Relaxed structures from a DFT study of Sc on Si's site at the antiphase boundary on (110) in SiC (F-43m)

They can include metastable forms and reference structures, such as a clean host or a free molecule. Learned potentials proposed many of the starting structures, and made any amorphous part.

A guest at one site (C176ScSi175, charge -1), relaxed in r2SCAN:
352
Lattice="6.1609 -8.7129 0 6.1609 8.7129 0 0 0 34.0665" pbc="T T T"
Si 7.701 -6.35 0.645
C 3.095 -0.902 0.641
C 6.146 7.811 0.641
Si 4.625 -6.328 0.674
C 6.162 -5.24 0.674
Si 1.54 -1.971 0.659
Si 4.621 -1.974 0.652
Si 7.701 -1.975 0.673
Si 10.782 -1.974 0.652
C 6.162 -0.883 0.67
C 9.24 -0.883 0.67
Si 4.617 2.385 0.674
Si 7.701 2.386 0.673
C 3.079 3.473 0.674
C 6.161 3.475 0.674
C 9.242 3.475 0.674
C 1.54 1.171 2.028
Si 6.164 -8.521 2.189
Si 3.078 -4.139 2.222
Si 6.138 -4.133 2.229
Si 9.265 -4.133 2.229
C 7.701 -3.059 2.204
C 4.606 -3.035 2.184
Si 3.077 0.192 2.189
Si 6.158 0.21 2.221
Si 9.245 0.21 2.221
C 4.62 1.298 2.203
C 7.701 1.295 2.203
C 10.782 1.298 2.203
Si 6.163 4.574 2.222
C 4.635 5.678 2.184
C 7.701 5.662 2.199
Si 4.601 -6.305 3.74
Si 1.54 -1.96 3.737
Si 4.612 -1.962 3.736
Si 7.701 -1.972 3.738
Si 10.79 -1.962 3.736
Si 4.64 2.408 3.74
Si 7.701 2.39 3.738
Sc 7.701 -6.343 3.758
C 5.995 -5.118 3.78
C 3.078 -0.876 3.771
C 6.16 -0.882 3.773
C 9.242 -0.882 3.773
C 6.187 3.476 3.775
C 9.215 3.476 3.775
C 3.247 3.595 3.781
C 6.164 7.837 3.771
Si 3.077 -4.133 5.325
Si 6.132 -4.119 5.323
Si 9.271 -4.119 5.323
C 7.701 -3.058 5.256
C 4.601 -3.028 5.272
Si 6.158 0.214 5.326
Si 9.244 0.214 5.326
C 4.618 1.294 5.255
C 7.701 1.293 5.254
C 10.784 1.294 5.255
Si 6.164 4.58 5.325
C 4.641 5.685 5.272
C 7.701 5.661 5.257
Si 6.158 -8.528 5.363
Si 3.084 0.184 5.363
C 1.54 1.153 5.465
Si 4.624 -6.335 6.774
Si 7.701 -6.332 6.821
Si 1.54 -1.982 6.789
Si 4.629 -1.985 6.799
Si 7.701 -1.981 6.777
Si 10.774 -1.985 6.799
Si 4.618 2.378 6.774
Si 7.701 2.378 6.774
C 6.157 -5.236 6.913
C 3.102 -0.918 6.948
C 6.163 -0.886 6.915
C 9.239 -0.886 6.915
C 3.085 3.477 6.913
C 6.161 3.47 6.91
C 9.241 3.47 6.91
C 6.14 7.795 6.948
C 6.165 -4.564 8.411
C 3.078 -0.195 8.411
C 6.162 -0.198 8.402
C 9.241 -0.198 8.402
C 3.077 4.148 8.411
C 6.159 4.154 8.4
C 9.244 4.154 8.4
C 6.164 8.517 8.411
Si 4.63 -3.471 8.531
Si 7.701 -3.466 8.526
Si 4.62 0.897 8.525
Si 7.701 0.896 8.524
Si 10.783 0.897 8.525
Si 4.611 5.242 8.531
Si 7.701 5.247 8.526
Si 1.54 0.911 8.551
Si 6.165 -5.661 9.983
Si 3.079 -1.296 9.981
Si 6.161 -1.3 9.975
Si 9.242 -1.3 9.975
Si 3.077 3.052 9.983
Si 6.16 3.056 9.975
Si 9.243 3.056 9.975
Si 6.163 7.417 9.981
C 4.62 -2.38 10.058
C 7.701 -2.382 10.056
C 1.54 1.972 10.09
C 4.62 1.974 10.058
C 7.701 1.975 10.055
C 10.782 1.974 10.058
C 4.622 6.333 10.058
C 7.701 6.332 10.057
C 6.16 -4.559 11.537
C 3.081 -0.206 11.542
C 6.161 -0.204 11.534
C 9.241 -0.204 11.534
C 3.081 4.154 11.537
C 6.161 4.153 11.533
C 9.242 4.153 11.533
C 6.161 8.507 11.542
Si 4.62 -3.472 11.565
Si 7.701 -3.473 11.565
Si 1.54 0.88 11.582
Si 4.62 0.882 11.566
Si 7.701 0.883 11.563
Si 10.782 0.882 11.566
Si 4.621 5.241 11.565
Si 7.701 5.24 11.564
Si 6.161 -5.653 13.084
C 4.621 -2.385 13.104
C 7.701 -2.384 13.103
Si 3.081 -1.298 13.085
Si 6.161 -1.297 13.081
Si 9.241 -1.297 13.081
C 1.54 1.972 13.114
C 4.621 1.972 13.103
C 7.701 1.972 13.101
C 10.782 1.972 13.103
Si 3.08 3.06 13.084
Si 6.161 3.06 13.08
Si 9.242 3.06 13.08
C 4.62 6.328 13.104
C 7.701 6.327 13.104
Si 6.16 7.415 13.085
C 6.161 -4.562 14.631
Si 4.621 -3.473 14.633
Si 7.701 -3.472 14.632
C 3.081 -0.206 14.632
C 6.161 -0.205 14.629
C 9.242 -0.205 14.629
Si 1.54 0.884 14.638
Si 4.621 0.884 14.632
Si 7.701 0.884 14.631
Si 10.782 0.884 14.632
C 3.081 4.151 14.631
C 6.161 4.15 14.629
C 9.242 4.15 14.629
Si 4.62 5.24 14.633
Si 7.701 5.24 14.632
C 6.161 8.507 14.632
Si 6.161 -5.652 16.17
C 4.621 -2.385 16.172
C 7.701 -2.384 16.172
Si 3.081 -1.296 16.17
Si 6.161 -1.296 16.168
Si 9.242 -1.296 16.168
C 1.54 1.972 16.176
C 4.621 1.972 16.172
C 7.701 1.972 16.171
C 10.782 1.972 16.172
Si 3.08 3.061 16.17
Si 6.161 3.061 16.168
Si 9.242 3.061 16.168
C 4.621 6.328 16.172
C 7.701 6.328 16.172
Si 6.161 7.417 16.17
C 6.161 -4.562 17.715
Si 4.621 -3.473 17.706
Si 7.701 -3.472 17.706
C 3.081 -0.206 17.716
C 6.161 -0.206 17.714
C 9.242 -0.206 17.714
Si 1.54 0.884 17.708
Si 4.621 0.884 17.706
Si 7.701 0.884 17.705
Si 10.782 0.884 17.706
C 3.081 4.151 17.715
C 6.161 4.15 17.714
C 9.242 4.15 17.714
Si 4.621 5.24 17.706
Si 7.701 5.24 17.706
C 6.161 8.507 17.716
C 4.621 -2.385 19.241
C 7.701 -2.385 19.241
C 1.54 1.971 19.242
C 4.621 1.971 19.241
C 7.701 1.971 19.24
C 10.782 1.971 19.241
C 4.621 6.328 19.241
C 7.701 6.328 19.241
Si 6.161 -5.653 19.256
Si 3.081 -1.297 19.256
Si 6.161 -1.297 19.256
Si 9.242 -1.297 19.256
Si 3.08 3.059 19.256
Si 6.161 3.059 19.256
Si 9.242 3.059 19.256
Si 6.161 7.415 19.256
C 6.161 -4.561 20.808
Si 4.621 -3.474 20.772
Si 7.701 -3.474 20.772
C 3.081 -0.205 20.808
C 6.161 -0.205 20.808
C 9.242 -0.204 20.808
Si 1.54 0.882 20.772
Si 4.621 0.882 20.772
Si 7.701 0.882 20.772
Si 10.782 0.882 20.772
C 3.081 4.152 20.808
C 6.161 4.152 20.808
C 9.242 4.152 20.808
Si 4.621 5.239 20.772
Si 7.701 5.239 20.772
C 6.161 8.508 20.808
C 4.621 -2.383 22.284
C 7.701 -2.383 22.284
C 1.54 1.974 22.283
C 4.621 1.974 22.284
C 7.701 1.974 22.284
C 10.782 1.974 22.284
C 4.621 6.33 22.284
C 7.701 6.33 22.284
Si 6.161 -5.657 22.359
Si 3.081 -1.301 22.359
Si 6.161 -1.301 22.359
Si 9.242 -1.301 22.359
Si 3.08 3.055 22.359
Si 6.161 3.055 22.359
Si 9.242 3.055 22.359
Si 6.161 7.412 22.359
Si 4.621 -3.465 23.809
Si 7.701 -3.464 23.809
Si 1.54 0.892 23.808
Si 4.621 0.892 23.809
Si 7.701 0.892 23.81
Si 10.782 0.892 23.809
Si 4.621 5.248 23.809
Si 7.701 5.248 23.809
C 6.161 -4.558 23.936
C 3.08 -0.202 23.936
C 6.161 -0.202 23.937
C 9.242 -0.202 23.937
C 3.081 4.154 23.936
C 6.161 4.154 23.937
C 9.242 4.154 23.937
C 6.161 8.51 23.936
C 6.161 -5.247 25.421
C 3.081 -0.891 25.421
C 6.161 -0.89 25.423
C 9.241 -0.89 25.423
C 3.08 3.466 25.421
C 6.161 3.465 25.422
C 9.241 3.465 25.422
C 6.161 7.822 25.421
Si 4.621 -6.34 25.555
Si 7.701 -6.34 25.551
Si 1.54 -1.984 25.555
Si 4.621 -1.984 25.555
Si 7.701 -1.984 25.556
Si 10.781 -1.984 25.555
Si 4.62 2.373 25.555
Si 7.701 2.372 25.556
Si 6.161 -8.504 27.003
Si 3.081 -4.148 27.005
Si 6.161 -4.147 27.004
Si 9.241 -4.147 27.004
Si 3.08 0.208 27.003
Si 6.161 0.209 27.006
Si 9.242 0.209 27.006
Si 6.161 4.565 27.005
C 4.621 -3.066 27.074
C 7.701 -3.065 27.076
C 1.54 1.29 27.069
C 4.62 1.291 27.075
C 7.701 1.291 27.077
C 10.782 1.291 27.075
C 4.621 5.647 27.074
C 7.701 5.646 27.075
C 6.161 -5.244 28.55
C 3.081 -0.889 28.548
C 3.08 3.469 28.55
C 6.161 7.824 28.548
Si 4.621 -6.331 28.593
Si 7.701 -6.332 28.584
Si 1.54 -1.975 28.591
Si 4.621 -1.975 28.591
Si 7.701 -1.974 28.594
Si 10.782 -1.975 28.591
C 6.161 -0.887 28.553
C 9.241 -0.887 28.553
Si 4.62 2.382 28.593
Si 7.701 2.382 28.594
C 6.161 3.468 28.552
C 9.242 3.468 28.552
Si 6.161 -8.509 30.104
Si 3.081 -4.151 30.11
Si 6.161 -4.151 30.108
Si 9.241 -4.151 30.108
C 4.621 -3.063 30.117
C 7.701 -3.062 30.121
Si 3.08 0.204 30.104
Si 6.161 0.205 30.111
Si 9.242 0.205 30.111
C 1.54 1.292 30.104
C 4.62 1.293 30.12
C 7.701 1.293 30.122
C 10.782 1.293 30.12
Si 6.161 4.562 30.11
C 4.62 5.65 30.117
C 7.701 5.648 30.118
Si 7.701 -6.332 31.639
C 6.162 -5.242 31.642
C 3.081 -0.888 31.639
C 6.161 -0.885 31.649
C 9.241 -0.885 31.649
C 3.079 3.471 31.642
C 6.16 3.47 31.647
C 9.242 3.47 31.647
C 6.16 7.825 31.64
Si 4.622 -6.331 31.66
Si 1.54 -1.976 31.657
Si 4.622 -1.977 31.658
Si 7.701 -1.975 31.663
Si 10.781 -1.977 31.658
Si 4.619 2.382 31.66
Si 7.701 2.382 31.662
C 1.54 1.299 33.149
Si 6.164 -8.506 33.187
Si 3.083 -4.152 33.198
Si 6.164 -4.157 33.198
Si 9.238 -4.157 33.198
C 4.627 -3.07 33.184
C 7.701 -3.064 33.194
Si 3.077 0.207 33.187
Si 6.16 0.208 33.2
Si 9.242 0.207 33.2
C 4.62 1.296 33.192
C 7.701 1.297 33.194
C 10.782 1.296 33.192
Si 6.159 4.561 33.198
C 4.615 5.643 33.184
C 7.701 5.646 33.187

A guest at one site (C176ScSi175, charge -1), relaxed in r2SCAN:
352
Lattice="6.1609 -8.7129 0 6.1609 8.7129 0 0 0 34.0665" pbc="T T T"
C 6.161 7.716 0.492
Si 1.536 -1.985 0.638
Si 10.786 -1.985 0.638
Si 4.596 -6.308 0.67
Si 7.726 -6.308 0.67
C 6.161 -5.235 0.672
Si 4.618 -1.97 0.67
Si 7.705 -1.97 0.669
C 3.08 -0.881 0.674
C 6.161 -0.883 0.675
C 9.242 -0.881 0.673
Si 4.623 2.395 0.671
Si 7.699 2.395 0.671
C 3.097 3.504 0.654
C 6.161 3.485 0.672
C 9.225 3.504 0.654
Sc 6.161 -8.526 2.243
Si 3.072 -4.138 2.222
Si 6.161 -4.149 2.221
Si 9.25 -4.138 2.222
C 4.62 -3.058 2.205
C 7.702 -3.058 2.205
Si 3.099 0.232 2.22
Si 6.161 0.213 2.222
Si 9.223 0.232 2.22
C 4.647 1.301 2.205
C 7.675 1.301 2.205
C 1.704 1.418 2.201
C 10.618 1.419 2.201
Si 6.161 4.578 2.223
C 4.626 5.667 2.209
C 7.696 5.667 2.209
Si 4.595 -6.308 3.735
Si 7.726 -6.309 3.735
Si 4.617 -1.971 3.74
Si 7.705 -1.971 3.74
Si 4.623 2.394 3.738
Si 7.698 2.394 3.739
C 6.161 -5.238 3.776
Si 1.538 -1.99 3.782
Si 10.784 -1.99 3.782
C 3.079 -0.884 3.779
C 6.161 -0.886 3.777
C 9.243 -0.884 3.779
C 3.096 3.498 3.797
C 6.161 3.482 3.781
C 9.226 3.499 3.797
C 6.161 7.698 3.991
Si 3.083 -4.151 5.349
Si 9.239 -4.151 5.349
Si 6.161 -4.146 5.325
C 4.621 -3.063 5.261
C 7.7 -3.063 5.261
Si 3.076 0.214 5.325
Si 6.161 0.214 5.325
Si 9.245 0.214 5.325
C 1.539 1.296 5.256
C 4.621 1.296 5.255
C 7.701 1.296 5.256
C 10.783 1.296 5.256
Si 6.161 4.565 5.341
C 4.603 5.624 5.295
C 7.719 5.624 5.295
Si 6.161 -8.521 5.368
Si 4.627 -6.348 6.781
Si 7.695 -6.348 6.781
Si 1.537 -1.978 6.791
Si 4.62 -1.981 6.778
Si 7.702 -1.981 6.778
Si 10.785 -1.978 6.791
Si 4.618 2.37 6.781
Si 7.703 2.371 6.781
C 6.161 -5.247 6.914
C 3.081 -0.887 6.916
C 6.161 -0.888 6.914
C 9.241 -0.887 6.916
C 3.072 3.454 6.928
C 6.161 3.459 6.922
C 9.249 3.454 6.928
C 6.161 7.838 6.966
C 6.161 -4.56 8.401
C 3.078 -0.202 8.404
C 6.161 -0.203 8.402
C 9.243 -0.202 8.404
C 3.079 4.152 8.407
C 6.161 4.153 8.405
C 9.242 4.152 8.407
C 6.161 8.507 8.442
Si 4.62 -3.465 8.526
Si 7.701 -3.465 8.525
Si 1.535 0.89 8.536
Si 4.619 0.891 8.527
Si 7.702 0.891 8.527
Si 10.787 0.89 8.536
Si 4.62 5.249 8.531
Si 7.702 5.249 8.531
Si 6.161 -5.657 9.978
Si 3.079 -1.303 9.978
Si 6.161 -1.303 9.976
Si 9.242 -1.303 9.978
Si 3.08 3.055 9.981
Si 6.161 3.055 9.978
Si 9.241 3.055 9.981
Si 6.161 7.408 9.995
C 4.62 -2.384 10.056
C 7.701 -2.384 10.056
C 1.541 1.976 10.062
C 4.62 1.973 10.057
C 7.701 1.973 10.057
C 10.78 1.976 10.062
C 4.62 6.327 10.064
C 7.702 6.327 10.064
C 6.161 -4.561 11.535
C 3.08 -0.205 11.535
C 6.161 -0.206 11.533
C 9.241 -0.205 11.535
C 6.161 4.15 11.537
C 3.08 4.151 11.537
C 9.241 4.151 11.537
C 6.161 8.508 11.546
Si 4.62 -3.475 11.565
Si 7.701 -3.475 11.565
Si 1.54 0.882 11.568
Si 4.62 0.882 11.565
Si 7.701 0.881 11.565
Si 10.782 0.882 11.568
Si 4.62 5.236 11.569
Si 7.701 5.237 11.569
Si 6.161 -5.654 13.082
C 4.62 -2.385 13.102
C 7.701 -2.385 13.102
Si 3.08 -1.298 13.082
Si 6.161 -1.298 13.081
Si 9.241 -1.298 13.082
C 1.54 1.971 13.104
C 4.62 1.97 13.102
C 7.701 1.97 13.102
C 10.781 1.971 13.105
Si 3.08 3.058 13.083
Si 6.161 3.058 13.082
Si 9.241 3.058 13.083
C 4.621 6.327 13.105
C 7.701 6.327 13.105
Si 6.161 7.415 13.088
C 6.161 -4.563 14.628
Si 4.62 -3.473 14.632
Si 7.701 -3.473 14.632
C 3.08 -0.207 14.629
C 6.161 -0.207 14.628
C 9.241 -0.207 14.629
Si 1.54 0.883 14.634
Si 4.62 0.883 14.632
Si 7.701 0.883 14.632
Si 10.781 0.883 14.634
C 3.08 4.15 14.629
C 6.161 4.149 14.629
C 9.241 4.15 14.629
Si 4.62 5.239 14.634
Si 7.701 5.239 14.634
C 6.161 8.506 14.633
Si 6.161 -5.653 16.169
C 4.62 -2.385 16.171
C 7.701 -2.385 16.171
Si 3.08 -1.296 16.169
Si 6.161 -1.296 16.168
Si 9.241 -1.296 16.169
C 1.54 1.972 16.172
C 4.62 1.971 16.171
C 7.701 1.971 16.171
C 10.781 1.972 16.172
Si 3.08 3.06 16.169
Si 6.161 3.06 16.169
Si 9.241 3.06 16.169
C 4.62 6.328 16.172
C 7.701 6.328 16.172
Si 6.161 7.416 16.171
C 6.161 -4.562 17.713
Si 4.62 -3.473 17.705
Si 7.701 -3.473 17.706
C 3.08 -0.206 17.714
C 6.161 -0.206 17.713
C 9.241 -0.206 17.714
Si 1.54 0.883 17.706
Si 4.62 0.883 17.706
Si 7.701 0.883 17.705
Si 10.781 0.883 17.706
C 6.161 4.15 17.714
C 3.08 4.15 17.714
C 9.241 4.15 17.714
Si 4.62 5.239 17.706
Si 7.701 5.24 17.706
C 6.161 8.507 17.714
C 4.62 -2.385 19.239
C 7.701 -2.385 19.239
C 1.54 1.971 19.239
C 4.62 1.971 19.239
C 7.701 1.971 19.239
C 10.781 1.971 19.239
C 4.62 6.328 19.239
C 7.701 6.328 19.239
Si 6.161 -5.654 19.256
Si 3.08 -1.297 19.256
Si 6.161 -1.297 19.256
Si 9.241 -1.297 19.256
Si 3.08 3.059 19.256
Si 6.161 3.059 19.256
Si 9.241 3.059 19.256
Si 6.161 7.415 19.256
C 6.161 -4.561 20.806
Si 4.62 -3.474 20.772
Si 7.701 -3.474 20.772
C 3.08 -0.204 20.806
C 6.161 -0.205 20.807
C 9.241 -0.204 20.806
Si 1.54 0.883 20.771
Si 4.621 0.882 20.772
Si 7.701 0.882 20.772
Si 10.782 0.883 20.771
C 3.08 4.152 20.806
C 6.161 4.152 20.806
C 9.241 4.152 20.806
Si 4.621 5.239 20.771
Si 7.701 5.239 20.771
C 6.161 8.508 20.806
C 4.621 -2.382 22.283
C 7.701 -2.382 22.283
C 1.54 1.974 22.282
C 4.621 1.974 22.283
C 7.701 1.974 22.283
C 10.781 1.974 22.282
C 4.621 6.33 22.282
C 7.701 6.33 22.282
Si 6.161 -5.657 22.359
Si 3.08 -1.301 22.359
Si 6.161 -1.301 22.359
Si 9.242 -1.301 22.359
Si 3.08 3.056 22.358
Si 6.161 3.055 22.359
Si 9.241 3.056 22.358
Si 6.161 7.412 22.357
Si 4.621 -3.464 23.809
Si 7.701 -3.464 23.809
Si 1.54 0.893 23.807
Si 4.621 0.892 23.809
Si 7.701 0.892 23.809
Si 10.782 0.893 23.807
Si 4.621 5.249 23.807
Si 7.701 5.249 23.807
C 6.161 -4.558 23.935
C 3.08 -0.202 23.935
C 6.161 -0.202 23.936
C 9.242 -0.202 23.935
C 3.081 4.155 23.935
C 6.161 4.154 23.935
C 9.241 4.155 23.935
C 6.161 8.511 23.931
C 6.161 -5.245 25.421
C 3.081 -0.89 25.42
C 6.161 -0.89 25.422
C 9.242 -0.89 25.42
C 3.08 3.466 25.419
C 6.161 3.466 25.42
C 9.242 3.466 25.419
C 6.161 7.824 25.414
Si 4.621 -6.339 25.553
Si 7.701 -6.339 25.553
Si 1.54 -1.983 25.552
Si 4.621 -1.983 25.555
Si 7.702 -1.983 25.555
Si 10.782 -1.983 25.552
Si 4.621 2.373 25.555
Si 7.702 2.373 25.555
Si 6.161 -8.503 26.995
Si 3.081 -4.147 27.003
Si 6.161 -4.146 27.005
Si 9.242 -4.147 27.003
Si 3.08 0.21 27.004
Si 6.161 0.21 27.006
Si 9.242 0.21 27.004
Si 6.161 4.565 27.003
C 4.621 -3.064 27.075
C 7.702 -3.064 27.075
C 1.54 1.292 27.071
C 4.621 1.291 27.074
C 7.702 1.291 27.074
C 10.782 1.292 27.071
C 4.621 5.647 27.07
C 7.702 5.647 27.069
C 3.08 -0.887 28.55
C 9.242 -0.887 28.55
C 3.081 3.47 28.547
C 6.161 3.469 28.549
C 9.242 3.47 28.547
C 6.161 7.825 28.532
Si 4.621 -6.329 28.589
Si 7.702 -6.329 28.59
C 6.161 -5.241 28.55
Si 1.54 -1.974 28.586
Si 4.621 -1.973 28.593
Si 7.702 -1.973 28.593
Si 10.783 -1.974 28.586
C 6.161 -0.886 28.552
Si 4.621 2.383 28.592
Si 7.702 2.383 28.592
Si 6.161 -8.506 30.085
Si 3.082 -4.151 30.106
Si 9.241 -4.151 30.106
Si 6.161 -4.149 30.111
C 4.621 -3.06 30.121
C 7.701 -3.06 30.121
Si 3.079 0.208 30.109
Si 6.161 0.208 30.111
Si 9.243 0.208 30.109
C 1.539 1.295 30.112
C 4.621 1.294 30.119
C 7.702 1.294 30.12
C 10.783 1.295 30.112
Si 6.161 4.563 30.106
C 4.62 5.65 30.112
C 7.702 5.649 30.111
C 6.161 -5.24 31.647
Si 1.537 -1.971 31.649
Si 10.786 -1.97 31.649
C 3.08 -0.881 31.647
C 6.161 -0.88 31.65
C 9.242 -0.881 31.647
C 3.076 3.467 31.638
C 6.161 3.469 31.643
C 9.247 3.467 31.638
C 6.161 7.835 31.6
Si 4.623 -6.334 31.658
Si 7.699 -6.334 31.658
Si 4.62 -1.97 31.662
Si 7.702 -1.97 31.661
Si 4.619 2.383 31.66
Si 7.703 2.383 31.66
Si 6.161 -8.523 33.167
Si 3.079 -4.147 33.18
Si 6.161 -4.149 33.199
Si 9.243 -4.147 33.18
C 4.622 -3.059 33.191
C 7.7 -3.059 33.191
Si 3.077 0.21 33.201
Si 6.161 0.21 33.202
Si 9.246 0.21 33.201
C 1.54 1.299 33.192
C 4.621 1.299 33.196
C 7.701 1.299 33.196
C 10.782 1.298 33.191
Si 6.161 4.567 33.188
C 4.608 5.636 33.164
C 7.715 5.636 33.164
